Relaxed crystal structures

Y4CN (Imma), relaxed in r2SCAN+rVV10:
{"group": "Imma", "cell": {"a": 7.144, "b": 7.203, "c": 10.112}, "sites": [["Y", "8h", 0, 0.0172, 0.243], ["Y", "8i", 0.2369, 0.25, 0.0072], ["C", "4a", 0, 0, 0], ["N", "4c", 0.25, 0.25, 0.25]]}

Y2ReC2 (Pnma), relaxed in r2SCAN+rVV10:
{"group": "Pnma", "cell": {"a": 6.551, "b": 5.105, "c": 9.852}, "sites": [["Y", "4c", 0.0329, 0.25, 0.2159], ["Y", "4c", 0.1808, 0.25, 0.5559], ["Re", "4c", 0.2217, 0.25, 0.865], ["C", "4c", 0.3209, 0.25, 0.0472], ["C", "4c", 0.4543, 0.25, 0.7409]]}

Y5Al3C4 (P4/mbm), relaxed in r2SCAN+rVV10:
{"group": "P4/mbm", "cell": {"a": 10.877, "c": 3.508}, "sites": [["Y", "2c", 0, 0.5, 0.5], ["Y", "8i", 0.0504, 0.2291, 0], ["Al", "2b", 0, 0, 0.5], ["Al", "4h", 0.2042, 0.7042, 0.5], ["C", "4g", 0.1328, 0.6328, 0], ["C", "4h", 0.3378, 0.8378, 0.5]]}

Y7Sn3C2 (I4/mmm), relaxed in r2SCAN+rVV10:
{"group": "I4/mmm", "cell": {"a": 4.829, "c": 25.461}, "sites": [["Y", "2a", 0, 0, 0], ["Y", "4e", 0, 0, 0.1953], ["Y", "8g", 0, 0.5, 0.0958], ["Sn", "2b", 0, 0, 0.5], ["Sn", "4e", 0, 0, 0.3189], ["C", "4e", 0, 0, 0.0971]]}

Y2CH2 (P-3m1), relaxed in r2SCAN+rVV10:
{"group": "P-3m1", "cell": {"a": 3.657, "c": 5.988}, "sites": [["Y", "2d", "1/3", "2/3", 0.2251], ["C", "1a", 0, 0, 0], ["H", "2d", "1/3", "2/3", 0.6102]]}

Y8C3O2 (C2/m), relaxed in r2SCAN+rVV10:
{"group": "C2/m", "cell": {"a": 12.216, "b": 7.122, "c": 6.212, "beta": 109.39}, "sites": [["Y", "4i", 0.1191, 0, 0.7424], ["Y", "4i", 0.3775, 0, 0.2745], ["Y", "8j", 0.1224, 0.2389, 0.2595], ["C", "2a", 0, 0, 0], ["C", "4h", 0, 0.2544, 0.5], ["O", "4i", 0.2479, 0, 0.4878]]}

Y5Ge3C (P63/mcm), relaxed in r2SCAN+rVV10:
{"group": "P6_3/mcm", "cell": {"a": 8.457, "c": 6.49}, "sites": [["Y", "4d", "1/3", "2/3", 0], ["Y", "6g", 0.2211, 0, 0.25], ["Ge", "6g", 0.5896, 0, 0.25], ["C", "2b", 0, 0, 0]]}

Y5Ge3N (P63/mcm), relaxed in r2SCAN+rVV10:
{"group": "P6_3/mcm", "cell": {"a": 8.403, "c": 6.367}, "sites": [["Y", "4d", "1/3", "2/3", 0], ["Y", "6g", 0.2223, 0, 0.25], ["Ge", "6g", 0.5962, 0, 0.25], ["N", "2b", 0, 0, 0]]}

Y2OsC2 (Pnma), relaxed in r2SCAN+rVV10:
{"group": "Pnma", "cell": {"a": 6.415, "b": 5.12, "c": 9.776}, "sites": [["Y", "4c", 0.0264, 0.25, 0.2197], ["Y", "4c", 0.1858, 0.25, 0.5519], ["Os", "4c", 0.2263, 0.25, 0.8642], ["C", "4c", 0.3225, 0.25, 0.0511], ["C", "4c", 0.4626, 0.25, 0.7421]]}

Y3CrC3 (Cmcm), relaxed in r2SCAN+rVV10:
{"group": "Cmcm", "cell": {"a": 8.536, "b": 10.384, "c": 5.092}, "sites": [["Y", "4c", 0, 0.1101, 0.25], ["Y", "8g", 0.2101, 0.3816, 0.25], ["Cr", "4c", 0, 0.6971, 0.25], ["C", "4c", 0, 0.8738, 0.25], ["C", "8g", 0.1955, 0.6251, 0.25]]}

Y3ReC3 (Cmcm), relaxed in r2SCAN+rVV10:
{"group": "Cmcm", "cell": {"a": 8.679, "b": 10.446, "c": 5.138}, "sites": [["Y", "4c", 0, 0.1093, 0.25], ["Y", "8g", 0.2115, 0.3822, 0.25], ["Re", "4c", 0, 0.6926, 0.25], ["C", "4c", 0, 0.8759, 0.25], ["C", "8g", 0.2055, 0.6226, 0.25]]}
